Relaxed surfaces of Rb3SbTe4 (Pnma)

Miller indices refer to the conventional cell with roughly a = 10.6 Å, b = 12.2 Å, c = 10.5 Å. A slab's termination, or an adsorbate's site, needn't be the most stable one. Unless it was free, the lattice is the bulk crystal's, which may come from another functional.

A (101) slab (24 Rb, 8 Sb and 32 Te atoms), relaxed in r2SCAN+rVV10:
64
Lattice="12.1401 0 0 0 15.1072 0 0 0 31.6721" pbc="T T F"
Rb 9.105 13.713 8.275
Te 9.105 7.926 8.476
Te 6.801 3.013 9.291
Te 11.41 3.013 9.291
Te 6.819 11.475 9.944
Te 11.392 11.475 9.944
Sb 9.105 10.008 10.153
Sb 9.105 2.685 10.68
Rb 3.035 4.229 10.71
Rb 0.428 14.862 10.708
Rb 5.642 14.862 10.708
Rb 6.783 6.556 10.931
Rb 11.427 6.556 10.931
Te 3.035 7.82 11.225
Te 3.035 12.413 11.237
Te 9.105 0.128 11.637
Te 3.035 1.498 12.825
Te 9.105 4.343 12.808
Te 9.105 9.037 12.754
Rb 0.554 10.227 13.036
Rb 5.517 10.227 13.036
Sb 3.035 13.921 13.489
Sb 3.035 6.991 13.827
Rb 9.105 12.473 14.021
Rb 6.643 1.936 14.105
Rb 11.567 1.936 14.105
Te 0.787 5.542 14.362
Te 5.284 5.542 14.362
Te 0.748 13.47 14.935
Te 5.322 13.47 14.935
Te 3.035 9.184 15.43
Rb 9.105 6.502 15.505
Te 9.105 0.325 16.243
Rb 3.035 3.006 16.167
Te 6.819 11.146 16.737
Te 11.392 11.146 16.737
Te 6.857 3.966 17.31
Te 11.354 3.966 17.31
Rb 0.573 7.572 17.567
Rb 5.497 7.572 17.567
Rb 3.035 12.143 17.652
Sb 9.105 2.518 17.845
Sb 9.105 10.695 18.183
Rb 6.624 14.388 18.636
Rb 11.587 14.388 18.636
Te 9.105 8.011 18.848
Te 3.035 0.471 18.918
Te 3.035 5.166 18.864
Te 3.035 9.381 20.035
Te 9.105 1.689 20.447
Te 9.105 12.203 20.435
Rb 0.713 2.953 20.741
Rb 5.357 2.953 20.741
Rb 9.105 5.28 20.962
Sb 3.035 6.823 20.992
Rb 6.498 9.753 20.964
Rb 11.712 9.753 20.964
Sb 3.035 14.608 21.519
Te 0.749 13.141 21.728
Te 5.321 13.141 21.728
Te 0.731 6.495 22.381
Te 5.339 6.495 22.381
Te 3.035 1.583 23.196
Rb 3.035 10.902 23.397
